Relaxed structures: MoNi9Al2

In MoNi9Al2, one Ni atom in 36 (site 3 of 4) was replaced by Fe or Zn. All runs used one cell of 48 atoms, in which the atoms and the lattice relaxed.

MoNi9Al2 (P4/mmm), relaxed in r2SCAN:
{"group": "P4/mmm", "cell": {"a": 3.556, "c": 10.578}, "sites": [["Al", "2g", 0, 0, 0.3396], ["Mo", "1a", 0, 0, 0], ["Ni", "1c", 0.5, 0.5, 0], ["Ni", "2e", 0, 0.5, 0.5], ["Ni", "2h", 0.5, 0.5, 0.3343], ["Ni", "4i", 0, 0.5, 0.1673]]}

Fe substituting for Ni (site 3 of 4) in MoNi9Al2 (P4/mmm), 1 in 36, spin-polarized, relaxed in r2SCAN:
{"group": "I4mm", "cell": {"a": 7.136, "c": 21.097}, "sites": [["Al", "8c", 0.242, 0.242, 0.9196], ["Al", "8c", 0.2483, 0.2483, 0.5803], ["Fe", "2a", 0, 0, 0.4187], ["Mo", "8c", 0.2491, 0.2491, 0.2498], ["Ni", "2a", 0, 0, 0.0831], ["Ni", "2a", 0, 0, 0.2508], ["Ni", "2a", 0, 0, 0.5819], ["Ni", "2a", 0, 0, 0.7499], ["Ni", "2a", 0, 0, 0.917], ["Ni", "4b", 0, 0.5, 0.0832], ["Ni", "4b", 0, 0.5, 0.2498], ["Ni", "4b", 0, 0.5, 0.417], ["Ni", "8d", 0, 0.2497, 0.6664], ["Ni", "8d", 0, 0.2498, 0.1661], ["Ni", "8d", 0, 0.25, 0.0011], ["Ni", "8d", 0, 0.2502, 0.833], ["Ni", "8d", 0, 0.2511, 0.3352], ["Ni", "8d", 0, 0.252, 0.4981]]}

Fe substituting for Ni (site 3 of 4) in MoNi9Al2 (P4/mmm), 1 in 36, spin-polarized, relaxed in PBEsol:
{"group": "I4mm", "cell": {"a": 7.107, "c": 21.106}, "sites": [["Al", "8c", 0.2454, 0.2454, 0.9195], ["Al", "8c", 0.2489, 0.2489, 0.5804], ["Fe", "2a", 0, 0, 0.4184], ["Mo", "8c", 0.2494, 0.2494, 0.2499], ["Ni", "2a", 0, 0, 0.0831], ["Ni", "2a", 0, 0, 0.2502], ["Ni", "2a", 0, 0, 0.5825], ["Ni", "2a", 0, 0, 0.7501], ["Ni", "2a", 0, 0, 0.9169], ["Ni", "4b", 0, 0.5, 0.0832], ["Ni", "4b", 0, 0.5, 0.2499], ["Ni", "4b", 0, 0.5, 0.4169], ["Ni", "8d", 0, 0.2497, 0.6667], ["Ni", "8d", 0, 0.2499, 0.1665], ["Ni", "8d", 0, 0.2502, 0.0007], ["Ni", "8d", 0, 0.2502, 0.3343], ["Ni", "8d", 0, 0.2502, 0.833], ["Ni", "8d", 0, 0.2513, 0.4988]]}

Zn substituting for Ni (site 3 of 4) in MoNi9Al2 (P4/mmm), 1 in 36, relaxed in r2SCAN:
{"group": "I4mm", "cell": {"a": 7.14, "c": 21.101}, "sites": [["Al", "8c", 0.2416, 0.2416, 0.9198], ["Al", "8c", 0.2491, 0.2491, 0.5806], ["Mo", "8c", 0.2495, 0.2495, 0.2497], ["Ni", "2a", 0, 0, 0.0832], ["Ni", "2a", 0, 0, 0.251], ["Ni", "2a", 0, 0, 0.5818], ["Ni", "2a", 0, 0, 0.7495], ["Ni", "2a", 0, 0, 0.9169], ["Ni", "4b", 0, 0.5, 0.083], ["Ni", "4b", 0, 0.5, 0.2497], ["Ni", "4b", 0, 0.5, 0.417], ["Ni", "8d", 0, 0.2497, 0.1662], ["Ni", "8d", 0, 0.2498, 0.8331], ["Ni", "8d", 0, 0.2499, 0.001], ["Ni", "8d", 0, 0.2499, 0.6662], ["Ni", "8d", 0, 0.2517, 0.499], ["Ni", "8d", 0, 0.2526, 0.3346], ["Zn", "2a", 0, 0, 0.4178]]}

Zn substituting for Ni (site 3 of 4) in MoNi9Al2 (P4/mmm), 1 in 36, relaxed in PBEsol:
{"group": "I4mm", "cell": {"a": 7.121, "c": 21.081}, "sites": [["Al", "8c", 0.2417, 0.2417, 0.9197], ["Al", "8c", 0.2491, 0.2491, 0.5807], ["Mo", "8c", 0.2495, 0.2495, 0.2497], ["Ni", "2a", 0, 0, 0.0833], ["Ni", "2a", 0, 0, 0.2509], ["Ni", "2a", 0, 0, 0.582], ["Ni", "2a", 0, 0, 0.7495], ["Ni", "2a", 0, 0, 0.9168], ["Ni", "4b", 0, 0.5, 0.0831], ["Ni", "4b", 0, 0.5, 0.2497], ["Ni", "4b", 0, 0.5, 0.4169], ["Ni", "8d", 0, 0.2497, 0.1665], ["Ni", "8d", 0, 0.2499, 0.8328], ["Ni", "8d", 0, 0.2499, 0.0009], ["Ni", "8d", 0, 0.25, 0.6665], ["Ni", "8d", 0, 0.2516, 0.4991], ["Ni", "8d", 0, 0.2525, 0.3342], ["Zn", "2a", 0, 0, 0.4176]]}
